Relaxed point defects in SrCaO4 (P21/c)

Each is one defect in a periodic cell, named by the atoms that it adds and removes. Nearby atoms may have rearranged, and its site needn't be the most stable one. Unless it was free, the lattice is the bulk crystal's, which may come from another functional.

One Sr vacancy (Ca16O64Sr15, charge -2), loosely relaxed in r2SCAN:
95
Lattice="0.1344 7.1626 -7.0821 0.1344 -7.1626 -7.0821 -12.5347 0 0.0142" pbc="T T T"
O -3.944 0.552 -13.593
O -9.88 0.744 -13.371
Sr -1.357 0.864 -13.293
O -6.925 -0.489 -11.779
O -2.225 -1.064 -11.634
O -2.207 2.561 -11.563
Sr -10.615 -0.907 -11.48
O -0.761 -0.787 -11.466
Ca -4.555 -0.521 -11.539
Sr -10.662 2.675 -11.257
O -8.061 -1.253 -11.166
O -8.111 2.318 -11.187
O -4.009 1.237 -10.059
O -4.012 -2.34 -10.045
O -11.392 -2.836 -9.821
Sr -1.428 -2.653 -9.769
O -11.439 0.738 -9.81
O -9.948 0.814 -9.793
Ca -7.605 -3.059 -9.694
Ca -7.606 0.538 -9.681
Sr -1.419 0.947 -9.738
Ca -7.623 4.091 -9.672
O -9.943 -2.557 -9.559
O -5.189 -3.07 -9.457
O -5.177 0.493 -9.47
O -5.185 4.091 -9.462
O -7.009 -4.87 -8.238
O -7.003 -1.28 -8.227
O -6.947 2.301 -8.246
O -6.996 5.903 -8.237
O -2.272 -0.776 -8.05
Ca -4.632 -4.848 -7.991
O -0.8 -4.569 -7.965
O -2.28 -4.349 -8.041
Ca -4.633 -1.272 -7.987
O -0.791 -0.987 -7.96
Ca -4.624 2.305 -7.994
O -0.835 2.644 -7.979
O -2.332 2.782 -8.034
Ca -4.628 5.89 -7.99
Sr -10.722 -4.474 -7.924
Sr -10.721 -0.72 -7.93
Sr -10.718 6.055 -7.92
O -0.783 6.214 -7.947
O -8.166 -4.122 -7.639
O -8.167 -0.542 -7.634
O -8.087 3.072 -7.638
O -4.082 -3.034 -6.497
O -4.08 0.535 -6.501
O -4.085 4.125 -6.5
O -11.469 -2.569 -6.278
Sr -1.485 0.886 -6.251
Ca -7.679 -5.897 -6.159
Sr -1.5 -2.71 -6.218
Ca -7.697 1.303 -6.194
Sr -1.477 4.426 -6.241
Ca -7.664 4.85 -6.156
Ca -7.679 -2.306 -6.146
O -11.485 0.806 -6.052
O -11.492 4.606 -6.074
O -11.46 -6.107 -6.036
O -10.018 -2.849 -6.025
O -9.993 0.729 -6.042
O -10.001 4.524 -6.041
O -5.257 -5.877 -5.928
O -5.263 -2.303 -5.918
O -5.254 1.277 -5.919
O -5.257 4.867 -5.916
O -7.083 -4.095 -4.688
O -7.074 -0.479 -4.706
O -7.057 3.076 -4.682
Sr -10.781 2.675 -4.598
O -2.365 -1.041 -4.482
O -2.332 2.55 -4.513
Ca -4.693 3.06 -4.451
O -0.861 -4.381 -4.442
Ca -4.704 -4.101 -4.444
Sr -10.798 -0.912 -4.366
O -0.887 -0.806 -4.439
Ca -4.701 -0.52 -4.447
O -0.853 2.757 -4.41
O -8.215 -1.246 -4.096
O -8.249 2.36 -4.117
O -4.144 -2.333 -2.964
O -4.146 1.249 -2.964
Sr -1.552 -2.678 -2.663
O -11.548 -2.635 -2.714
O -10.058 -2.557 -2.684
Sr -1.563 0.913 -2.688
O -10.087 1.07 -2.723
Ca -7.748 0.531 -2.634
O -11.529 0.742 -2.465
O -5.323 0.514 -2.38
O -2.403 -0.798 -0.963
O -8.324 -0.547 -0.59

One Sr vacancy (Ca16O64Sr15, charge -1, atomic moments summing to 0.9 μB), loosely relaxed in r2SCAN:
95
Lattice="0.1344 7.1626 -7.0821 0.1344 -7.1626 -7.0821 -12.5347 0 0.0142" pbc="T T T"
O -3.944 0.553 -13.592
O -9.864 0.773 -13.324
O -6.934 -0.488 -11.779
O -2.22 -1.038 -11.605
Sr -10.64 -0.904 -11.464
O -0.743 -0.816 -11.507
Ca -4.554 -0.519 -11.538
O -2.197 2.576 -11.546
Sr -10.665 2.652 -11.289
O -8.076 -1.254 -11.185
O -8.098 2.331 -11.166
O -4.013 1.238 -10.056
O -4.015 -2.339 -10.048
O -11.394 -2.826 -9.823
Sr -1.439 -2.666 -9.77
O -11.429 0.746 -9.811
O -9.944 0.813 -9.797
Sr -1.416 0.928 -9.75
Ca -7.598 -3.058 -9.699
Ca -7.606 0.525 -9.691
Ca -7.58 4.12 -9.709
O -9.942 -2.561 -9.568
O -5.195 -3.068 -9.467
O -5.191 0.51 -9.468
O -5.192 4.088 -9.461
O -7.01 -4.862 -8.239
O -7.012 -1.274 -8.237
O -6.989 2.333 -8.21
O -7.002 5.893 -8.238
Ca -4.631 -4.844 -7.996
O -0.791 -4.56 -7.976
O -2.274 -4.366 -8.026
Ca -4.636 -1.268 -7.992
O -0.787 -0.984 -7.972
O -2.269 -0.784 -8.034
Ca -4.602 2.308 -7.999
O -0.829 2.649 -7.984
O -2.325 2.762 -8.022
Ca -4.625 5.899 -7.991
O -0.775 6.208 -7.956
Sr -10.719 -4.461 -7.922
Sr -10.729 -0.717 -7.927
Sr -10.721 6.153 -7.908
O -8.144 3.051 -7.683
O -8.171 -4.118 -7.646
O -8.17 -0.534 -7.637
O -4.08 -3.032 -6.501
O -4.087 0.538 -6.501
O -4.089 4.128 -6.504
O -11.461 -2.576 -6.261
Sr -1.507 -6.289 -6.216
Ca -7.666 -5.882 -6.162
Sr -1.506 -2.703 -6.216
Ca -7.666 -2.308 -6.162
Sr -1.484 0.892 -6.246
Ca -7.706 1.276 -6.167
Sr -1.51 4.435 -6.239
Ca -7.639 4.87 -6.159
O -11.466 -6.145 -6.062
O -9.989 4.519 -6.051
O -11.442 4.556 -6.13
O -10.009 -2.842 -6.007
O -9.993 0.736 -6.036
O -11.479 0.794 -6.033
O -5.258 -5.879 -5.93
O -5.262 -2.304 -5.922
O -5.268 1.276 -5.934
O -5.258 4.869 -5.919
O -7.082 -4.085 -4.691
O -7.083 -0.495 -4.693
O -7.077 3.078 -4.714
Sr -10.788 2.655 -4.557
Ca -4.694 -4.106 -4.452
O -2.357 -1.02 -4.474
Ca -4.699 -0.522 -4.45
O -2.331 2.565 -4.507
Ca -4.696 3.057 -4.458
O -0.848 -4.383 -4.447
Sr -10.794 -0.907 -4.374
O -0.875 -0.834 -4.427
O -0.849 2.76 -4.424
O -8.236 -1.247 -4.095
O -8.249 2.356 -4.118
O -4.155 -2.337 -2.963
O -4.148 1.25 -2.97
Sr -1.59 -2.692 -2.662
O -11.512 -2.644 -2.672
Sr -1.574 0.905 -2.693
O -10.075 1.039 -2.695
O -10.07 -2.607 -2.605
Ca -7.732 0.537 -2.626
O -11.536 0.766 -2.5
O -5.323 0.515 -2.386
O -2.397 -0.814 -0.949
O -8.318 -0.542 -0.584

One Ca vacancy (Ca15O64Sr16, charge -2), loosely relaxed in r2SCAN:
95
Lattice="0.1344 7.1626 -7.0821 0.1344 -7.1626 -7.0821 -12.5347 0 0.0142" pbc="T T T"
O -3.857 0.52 -13.593
O -9.933 0.811 -13.243
O -2.193 -1.02 -11.569
O -2.213 2.575 -11.59
Sr -10.67 -0.882 -11.514
O -0.713 -0.818 -11.491
Ca -4.581 -0.502 -11.543
Sr -10.554 2.61 -11.535
O -6.801 -0.982 -11.364
O -8.245 -1.237 -11.18
O -8.126 2.421 -11.081
O -3.979 -2.314 -10.055
O -3.979 1.266 -10.042
O -11.461 4.287 -9.85
Ca -7.491 -2.954 -9.779
Sr -1.467 -2.657 -9.756
Ca -7.563 0.569 -9.777
Sr -1.465 0.928 -9.773
O -11.487 -2.823 -9.677
O -10.013 -2.554 -9.726
O -11.439 0.786 -9.737
Ca -7.578 4.178 -9.659
O -9.96 0.992 -9.628
O -5.157 0.541 -9.457
O -5.118 -3.085 -9.444
O -5.134 4.089 -9.438
O -6.998 -4.726 -8.356
O -6.987 -1.21 -8.221
O -7.007 2.316 -8.204
O -6.915 5.895 -8.238
O -2.292 -4.354 -8.062
O -2.27 -0.767 -8.052
O -0.805 -4.567 -7.957
Ca -4.638 -1.269 -7.999
Ca -4.633 2.322 -7.984
O -2.256 2.794 -8.048
Ca -4.62 5.91 -7.976
O -0.764 6.137 -7.982
Ca -4.733 -4.887 -7.934
Sr -10.607 -4.475 -7.905
O -0.792 -0.985 -7.93
Sr -10.71 -0.889 -7.948
O -0.778 2.577 -7.95
Sr -10.72 2.719 -7.945
O -8.184 -4.011 -7.82
O -8.193 -0.543 -7.641
O -8.176 3.062 -7.623
O -4.077 -3.033 -6.498
O -4.078 0.543 -6.503
O -4.042 4.119 -6.514
Sr -1.527 -6.291 -6.223
O -11.566 -6.217 -6.187
Sr -1.539 -2.741 -6.222
O -11.498 -2.61 -6.21
Ca -7.626 -2.422 -6.171
Sr -1.535 0.86 -6.224
O -11.501 0.998 -6.197
Ca -7.641 1.255 -6.165
Sr -1.531 4.443 -6.225
O -11.507 4.558 -6.203
Ca -7.625 4.962 -6.161
O -10.01 -2.724 -6.114
O -10.02 0.791 -6.128
O -10.025 4.363 -6.111
O -5.176 -5.928 -5.913
O -5.246 -2.283 -5.925
O -5.243 1.288 -5.915
O -5.212 4.846 -5.92
O -7.082 -0.506 -4.684
O -7.083 3.08 -4.729
O -7.091 -4.012 -4.558
Ca -4.783 -4.128 -4.457
O -2.33 -1.005 -4.539
O -2.337 2.562 -4.515
O -0.86 -4.392 -4.408
Sr -10.783 -0.925 -4.394
O -0.853 -0.785 -4.394
Ca -4.719 -0.526 -4.444
Sr -10.786 2.681 -4.373
O -0.857 2.771 -4.419
Ca -4.702 3.073 -4.436
O -8.269 -1.199 -4.094
O -8.252 2.35 -4.135
O -4.126 -2.33 -2.982
O -4.143 1.247 -2.976
Sr -1.61 -2.665 -2.706
Sr -1.62 0.936 -2.678
O -11.573 0.793 -2.643
O -10.091 1.006 -2.624
O -10.146 -2.559 -2.543
Ca -7.703 0.584 -2.539
O -5.302 0.496 -2.387
O -2.375 -0.809 -0.988
Sr -10.854 -0.859 -0.836
O -8.413 -0.801 -0.812

One Ca vacancy (Ca15O64Sr16, charge -1, atomic moments summing to 0.9 μB), loosely relaxed in r2SCAN:
95
Lattice="0.1344 7.1626 -7.0821 0.1344 -7.1626 -7.0821 -12.5347 0 0.0142" pbc="T T T"
O -3.874 0.533 -13.599
O -9.934 0.811 -13.236
O -2.201 -1.019 -11.553
Ca -4.568 -0.502 -11.553
O -2.218 2.573 -11.592
Sr -10.666 -0.888 -11.495
O -0.718 -0.834 -11.493
Sr -10.578 2.622 -11.508
O -6.785 -1.006 -11.34
O -8.244 -1.183 -11.232
O -8.103 2.4 -11.099
O -3.993 1.264 -10.056
O -4.012 -2.339 -10.04
Ca -7.487 -2.881 -9.862
Sr -1.465 -2.67 -9.756
Ca -7.566 0.56 -9.759
Sr -1.471 0.921 -9.768
O -11.461 4.316 -9.811
O -11.437 -2.801 -9.674
O -9.955 -2.598 -9.652
O -11.432 0.796 -9.728
Ca -7.593 4.178 -9.652
O -9.95 0.994 -9.634
O -5.168 0.54 -9.467
O -5.171 4.083 -9.477
O -5.157 -3.099 -9.435
O -7.044 -4.764 -8.295
O -6.91 5.895 -8.256
O -7.017 -1.244 -8.224
O -7.02 2.325 -8.222
Ca -4.643 -4.878 -7.95
O -0.797 -4.561 -7.969
O -2.282 -4.361 -8.044
Ca -4.641 -1.26 -8
O -0.79 -0.981 -7.95
O -2.273 -0.79 -8.035
Ca -4.636 2.328 -8
O -0.779 2.586 -7.961
O -2.262 2.779 -8.035
Ca -4.617 5.912 -7.992
O -0.766 6.151 -7.996
Sr -10.69 -4.497 -7.895
Sr -10.724 -0.88 -7.93
Sr -10.732 2.711 -7.934
Sr -10.716 6.279 -7.914
O -8.11 -4.086 -7.718
O -8.191 -0.52 -7.639
O -8.178 3.079 -7.627
O -4.087 -3.026 -6.499
O -4.084 0.547 -6.509
O -4.046 4.124 -6.532
Sr -1.528 -6.29 -6.223
O -11.567 -6.23 -6.166
Sr -1.539 -2.723 -6.215
O -11.474 -2.632 -6.191
Sr -1.538 0.874 -6.228
O -11.486 0.984 -6.167
Ca -7.642 1.293 -6.165
Sr -1.528 4.448 -6.227
O -11.497 4.556 -6.18
Ca -7.615 4.983 -6.181
O -9.983 -2.748 -6.131
Ca -7.632 -2.318 -6.135
O -10.001 0.804 -6.122
O -10.012 4.363 -6.105
O -5.205 -5.923 -5.945
O -5.261 -2.287 -5.926
O -5.252 1.288 -5.927
O -5.21 4.853 -5.93
O -7.088 -0.484 -4.688
O -7.085 3.107 -4.734
O -7.145 -4.055 -4.644
Ca -4.776 -4.131 -4.471
O -2.336 -0.989 -4.509
Ca -4.708 -0.517 -4.452
O -2.331 2.583 -4.489
Ca -4.695 3.069 -4.458
O -0.864 -4.399 -4.419
Sr -10.797 -0.923 -4.39
O -0.852 -0.803 -4.424
Sr -10.784 2.681 -4.368
O -0.847 2.765 -4.425
O -8.262 -1.211 -4.101
O -8.221 2.367 -4.088
O -4.149 -2.335 -2.989
O -4.141 1.257 -2.978
Sr -1.616 -2.679 -2.704
Sr -1.608 0.918 -2.685
O -10.129 -2.59 -2.576
Ca -7.714 0.524 -2.587
O -11.554 0.804 -2.617
O -10.072 1.011 -2.618
O -5.315 0.526 -2.39
O -2.381 -0.809 -0.976
O -8.411 -0.808 -0.837

One O vacancy (Ca16O63Sr16, charge -2), relaxed in r2SCAN:
95
Lattice="0.1344 7.1626 -7.0821 0.1344 -7.1626 -7.0821 -12.5347 0 0.0142" pbc="T T T"
O -3.623 0.301 -13.858
O -9.839 0.759 -13.205
O -6.982 -0.537 -11.756
Ca -4.572 -0.342 -11.723
O -0.694 -0.785 -11.59
O -2.176 -0.987 -11.47
Sr -10.671 -0.943 -11.456
O -2.148 2.545 -11.514
Sr -10.382 2.601 -11.503
O -7.948 2.564 -11.296
O -8.15 -1.263 -11.154
O -4.031 -2.31 -10.059
O -3.966 1.237 -10.01
O -11.332 4.192 -9.945
Sr -1.509 -2.788 -9.825
Ca -7.553 0.638 -9.803
O -11.405 0.805 -9.753
Sr -1.469 0.818 -9.765
Sr -1.343 4.393 -9.792
Ca -7.529 -3.047 -9.693
O -11.433 -2.747 -9.703
O -9.94 -2.622 -9.666
Ca -7.62 4.073 -9.681
O -9.927 0.967 -9.584
O -9.94 4.607 -9.585
O -5.178 0.53 -9.482
O -5.22 4.057 -9.546
O -5.147 -3.11 -9.425
O -7.046 -4.861 -8.261
O -7.002 -1.252 -8.238
O -7.015 2.3 -8.203
O -7.067 5.867 -8.222
O -0.775 -4.569 -8.084
O -0.803 -1.049 -8.113
O -0.783 2.524 -8.069
Ca -4.63 -1.275 -8.028
Ca -4.622 2.305 -7.999
Ca -4.764 5.828 -8.027
Sr -10.724 -4.451 -7.934
O -2.249 -4.334 -7.909
Sr -10.715 -0.867 -7.925
O -2.255 -0.728 -7.898
Sr -10.778 2.729 -7.931
O -2.246 2.818 -7.949
Sr -10.795 6.294 -7.911
Ca -4.675 -4.97 -7.802
O -8.175 -4.101 -7.626
O -8.177 -0.549 -7.631
O -8.206 3.015 -7.626
O -4.081 -2.983 -6.473
O -4.087 0.536 -6.496
O -4.095 4.096 -6.493
Sr -1.545 4.738 -6.417
O -11.449 -6.177 -6.151
Sr -1.403 -6.175 -6.206
O -11.495 -2.593 -6.239
Sr -1.528 -2.619 -6.246
O -11.504 0.957 -6.206
Sr -1.567 1.011 -6.17
Ca -7.647 1.257 -6.155
Ca -7.614 -5.855 -6.094
O -10.012 -2.731 -6.141
Ca -7.66 -2.332 -6.142
O -10.023 0.772 -6.066
O -9.987 4.357 -6.127
O -11.475 4.502 -6.095
Ca -7.664 4.851 -6.144
O -5.291 -2.31 -5.887
O -5.261 1.27 -5.911
O -5.27 4.838 -5.913
O -5.497 -5.622 -5.722
O -7.092 -0.52 -4.689
O -0.944 2.957 -4.69
O -7.073 3.069 -4.688
O -0.807 -4.349 -4.545
Ca -4.605 -4.118 -4.456
O -0.868 -0.774 -4.54
O -2.33 -1.058 -4.385
Sr -10.843 -0.946 -4.353
Ca -4.692 -0.527 -4.436
Sr -10.821 2.668 -4.392
Ca -4.671 3.051 -4.412
O -2.286 2.427 -4.249
O -8.247 -1.282 -4.102
O -8.25 2.338 -4.104
O -4.132 -2.345 -2.922
O -4.169 1.209 -2.922
O -11.558 0.912 -2.675
Ca -7.73 0.517 -2.605
O -10.064 0.986 -2.598
Sr -1.67 0.653 -2.483
O -5.377 0.5 -2.392
O -0.676 -1.184 -1.178
O -8.346 -0.538 -0.544
O -2.847 -0.457 -0.506

One O vacancy (Ca16O63Sr16, charge -4), loosely relaxed in r2SCAN:
95
Lattice="0.1344 7.1626 -7.0821 0.1344 -7.1626 -7.0821 -12.5347 0 0.0142" pbc="T T T"
Sr -1.235 0.766 -13.227
O -9.84 0.683 -13.13
O -6.992 -0.517 -11.764
O -2.116 -1.112 -11.704
Ca -4.556 -0.355 -11.738
Sr -10.417 2.558 -11.495
Sr -10.672 -1.027 -11.401
O -0.719 -0.711 -11.289
O -7.967 2.545 -11.285
O -8.141 -1.256 -11.143
O -4.055 -2.303 -10.075
O -3.96 1.185 -10.068
O -11.337 -2.96 -9.944
O -11.316 4.208 -9.915
Sr -1.495 -2.664 -9.834
Ca -7.546 0.625 -9.799
O -11.36 0.812 -9.831
Ca -7.577 -3.032 -9.684
Ca -7.59 4.047 -9.685
O -9.893 0.982 -9.576
Sr -1.436 1.096 -9.555
O -5.237 4.082 -9.617
O -5.18 0.506 -9.521
O -5.155 -3.116 -9.421
O -10.011 -2.431 -9.429
O -7.053 -4.857 -8.257
O -6.962 -1.273 -8.286
O -2.486 2.999 -8.277
O -6.987 2.293 -8.22
O -7.058 5.87 -8.222
O -0.559 6.012 -8.185
Ca -4.58 2.333 -8.053
Sr -10.752 -4.366 -8
O -2.254 -4.321 -8.043
Ca -4.631 -1.278 -8.048
O -0.788 -1.07 -7.976
O -2.264 -0.801 -8.003
Sr -10.592 2.827 -7.985
Ca -4.748 5.793 -8.045
O -0.78 -4.582 -7.899
Ca -4.676 -4.976 -7.801
Sr -10.732 -0.616 -7.757
O -8.117 -0.552 -7.659
O -8.179 -4.095 -7.615
O -8.129 3.043 -7.607
O -0.376 2.2 -7.522
O -3.772 -6.866 -6.82
O -11.912 1.383 -6.693
O -4.086 -2.987 -6.487
O -4.171 0.516 -6.531
O -4.184 4.119 -6.494
Sr -1.542 4.407 -6.504
O -11.465 -2.539 -6.273
O -11.417 -6.124 -6.23
Sr -1.504 -2.729 -6.217
Ca -7.681 -2.281 -6.161
O -11.42 4.578 -6.201
Ca -7.625 -5.84 -6.087
O -10.006 -2.814 -6.089
Sr -1.73 0.899 -6.118
Ca -7.701 1.239 -6.113
Ca -7.66 4.869 -6.127
O -9.955 4.332 -6.01
O -5.307 -2.323 -5.908
O -5.29 1.291 -5.903
O -5.325 4.881 -5.874
O -9.801 0.561 -5.849
O -5.502 -5.618 -5.726
O -7.073 -0.528 -4.663
O -7.094 3.094 -4.653
O -2.26 -4.618 -4.585
Sr -10.868 2.42 -4.61
Ca -4.572 -4.132 -4.465
O -2.336 -0.997 -4.451
O -0.848 -0.781 -4.501
Ca -4.737 -0.506 -4.459
O -0.791 -4.38 -4.384
O -0.929 2.787 -4.446
Ca -4.715 3.079 -4.419
Sr -10.728 -0.996 -4.349
O -2.4 2.523 -4.338
O -8.271 2.377 -4.052
O -8.164 -1.342 -4.05
O -4.203 -2.275 -3.029
O -4.197 1.221 -2.943
Sr -1.58 -2.653 -2.722
O -11.534 0.827 -2.722
Ca -7.746 0.52 -2.608
O -10.039 -2.53 -2.513
Sr -1.64 0.785 -2.493
O -10.062 1.018 -2.528
O -5.395 0.508 -2.387
Sr -10.936 -0.826 -0.845
O -2.868 -0.44 -0.582
O -8.338 -0.536 -0.541

One O vacancy (Ca16O63Sr16, charge -5, atomic moments summing to 0.9 μB), loosely relaxed in r2SCAN:
95
Lattice="0.1344 7.1626 -7.0821 0.1344 -7.1626 -7.0821 -12.5347 0 0.0142" pbc="T T T"
Sr -1.229 0.744 -13.279
O -9.831 0.673 -13.11
O -6.992 -0.523 -11.761
O -2.101 -1.133 -11.746
Ca -4.542 -0.353 -11.747
Sr -10.437 2.556 -11.485
Sr -10.688 -1.03 -11.393
O -0.738 -0.679 -11.267
O -7.992 2.517 -11.273
O -8.146 -1.259 -11.143
O -4.057 -2.293 -10.086
O -3.961 1.174 -10.069
O -11.32 -2.962 -9.945
O -11.306 4.189 -9.88
Sr -1.501 -2.655 -9.829
Ca -7.555 0.619 -9.795
O -11.373 0.803 -9.81
Ca -7.579 -3.038 -9.682
Ca -7.61 4.024 -9.676
O -9.906 0.981 -9.559
O -5.307 4.025 -9.588
O -9.9 4.618 -9.553
O -5.188 0.505 -9.529
Sr -1.447 1.163 -9.543
O -5.162 -3.1 -9.436
O -10.01 -2.412 -9.411
O -2.497 3.098 -8.389
O -7.043 -4.857 -8.253
O -6.968 -1.271 -8.294
O -7.008 2.274 -8.21
O -7.065 5.854 -8.214
Ca -4.565 2.345 -8.069
Ca -4.755 5.778 -8.069
O -0.545 6.04 -8.135
O -0.779 -4.592 -7.957
Sr -10.753 -4.366 -7.992
O -2.251 -4.291 -8.012
Ca -4.623 -1.271 -8.049
O -0.784 -1.083 -7.966
O -2.252 -0.787 -8.045
Sr -10.614 2.81 -7.955
Ca -4.662 -4.976 -7.809
Sr -10.757 -0.619 -7.731
O -8.125 -0.555 -7.659
O -8.164 -4.094 -7.606
O -8.142 3.035 -7.593
O -0.436 2.192 -7.49
O -3.786 -6.875 -6.843
O -11.948 1.384 -6.69
O -4.171 0.553 -6.568
O -4.108 -3.012 -6.531
O -4.184 4.127 -6.498
Sr -1.551 4.359 -6.545
O -11.435 -2.58 -6.276
O -11.407 -6.132 -6.213
Sr -1.517 -2.687 -6.163
Ca -7.671 -2.274 -6.167
O -11.413 4.577 -6.201
Ca -7.618 -5.835 -6.077
O -9.974 -2.83 -6.079
Ca -7.701 1.241 -6.109
Ca -7.661 4.86 -6.121
Sr -1.691 0.746 -6.014
O -9.958 4.301 -5.968
O -5.319 -2.339 -5.948
O -9.801 0.578 -5.864
O -5.293 1.317 -5.929
O -5.327 4.882 -5.876
O -5.497 -5.614 -5.711
O -7.077 -0.525 -4.67
O -7.084 3.099 -4.654
O -2.249 -4.643 -4.62
Sr -10.901 2.379 -4.593
Ca -4.543 -4.11 -4.463
O -2.594 -1.109 -4.548
Ca -4.739 -0.498 -4.484
O -0.791 -4.376 -4.379
O -0.524 -0.66 -4.416
O -2.391 2.534 -4.367
O -0.919 2.799 -4.425
Ca -4.704 3.081 -4.428
Sr -10.707 -1.006 -4.333
O -8.144 -1.357 -4.044
O -8.257 2.376 -4.049
O -4.327 -2.283 -3.041
O -4.209 1.248 -2.947
Sr -1.564 -2.522 -2.813
Ca -7.725 0.513 -2.603
Sr -1.62 0.764 -2.564
O -11.455 0.856 -2.629
O -9.982 1.075 -2.503
O -5.398 0.525 -2.387
Sr -10.926 -0.822 -0.834
O -2.89 -0.433 -0.626
O -8.33 -0.538 -0.524

One interstitial Sr atom (Ca16O64Sr17, charge +2), relaxed in r2SCAN:
97
Lattice="0.1344 7.1626 -7.0821 0.1344 -7.1626 -7.0821 -12.5347 0 0.0142" pbc="T T T"
O -3.94 0.482 -13.661
O -9.733 0.688 -13.255
O -11.127 1.176 -12.944
O -7.032 -0.463 -11.818
O -2.178 -1.032 -11.552
O -0.72 -0.654 -11.556
Ca -4.615 -0.525 -11.559
O -2.637 2.22 -11.554
Sr -10.647 -0.908 -11.423
O -8.123 -1.256 -11.163
Sr -11.777 2.66 -10.86
O -7.132 2.562 -10.848
O -3.995 -2.319 -10.064
O -9.889 1.195 -10.016
O -4.193 1.228 -10.021
Sr -1.455 -2.708 -9.807
Ca -7.581 -3.054 -9.712
O -11.44 -2.74 -9.666
O -9.952 -2.615 -9.668
Ca -7.546 0.527 -9.692
Sr -1.793 0.782 -9.745
O -5.182 -3.043 -9.493
O -11.247 0.751 -9.545
O -11.25 4.616 -9.519
O -5.279 0.43 -9.397
O -5.205 4.144 -9.447
Ca -7.545 4.358 -9.39
O -0.675 2.624 -8.454
O -7.036 -4.866 -8.339
O -7.049 -1.258 -8.265
O -7.08 2.362 -8.191
O -2.246 -4.407 -8.064
O -0.785 -0.936 -8.055
Ca -4.608 -4.826 -8.029
Sr -10.773 -4.469 -7.957
O -0.76 -4.516 -7.96
Ca -4.631 -1.267 -8.003
O -2.273 -0.833 -7.955
Ca -4.703 2.334 -8.001
O -2.11 2.744 -7.997
Ca -4.589 5.909 -8.013
O -6.889 6.138 -7.961
O -0.772 6.219 -8.009
Sr -10.78 -0.927 -7.857
Sr -10.638 2.686 -7.821
Sr -10.84 6.34 -7.84
O -8.204 -4.183 -7.668
O -8.233 -0.529 -7.686
O -8.201 3.105 -7.544
Ca -7.436 -6.276 -6.606
O -4.101 -3.039 -6.501
O -4.044 0.597 -6.544
O -4.041 4.123 -6.526
Sr -1.679 -6.254 -6.28
O -9.986 -2.575 -6.284
Sr -1.624 -2.598 -6.337
Ca -7.512 -2.25 -6.268
O -9.996 0.853 -6.158
Sr -1.498 0.923 -6.244
Ca -7.624 1.261 -6.179
Sr -1.53 4.511 -6.224
O -11.488 0.908 -6.106
O -11.529 4.502 -6.126
O -10.037 4.461 -6.121
Ca -7.656 4.807 -6.052
O -5.237 -5.942 -6.022
O -5.224 -2.221 -5.952
O -5.246 1.282 -5.957
O -5.243 4.823 -5.962
O -11.369 -2.947 -5.826
O -7.118 -4.355 -5.23
Sr -9.358 -4.459 -4.899
O -7.072 -0.52 -4.733
O -7.057 3.035 -4.669
O -1.457 -4.31 -4.587
Ca -4.934 -4.111 -4.464
O -2.298 -0.845 -4.525
Ca -4.665 -0.482 -4.488
O -2.311 2.611 -4.47
O -0.824 2.757 -4.514
Ca -4.671 3.051 -4.463
O -0.812 -0.994 -4.443
Sr -10.802 2.687 -4.363
Sr -10.753 -0.904 -4.346
O -8.287 2.355 -4.155
O -8.163 -1.354 -4.119
O -10.059 -3 -2.969
O -4.211 -2.297 -3.014
O -4.134 1.251 -2.978
Ca -7.698 0.563 -2.769
Sr -1.841 -2.578 -2.671
Sr -1.584 0.925 -2.726
O -11.569 0.888 -2.593
O -10.075 0.938 -2.608
O -5.328 0.537 -2.414
O -2.387 -0.799 -0.973
O -8.488 -0.841 -0.94
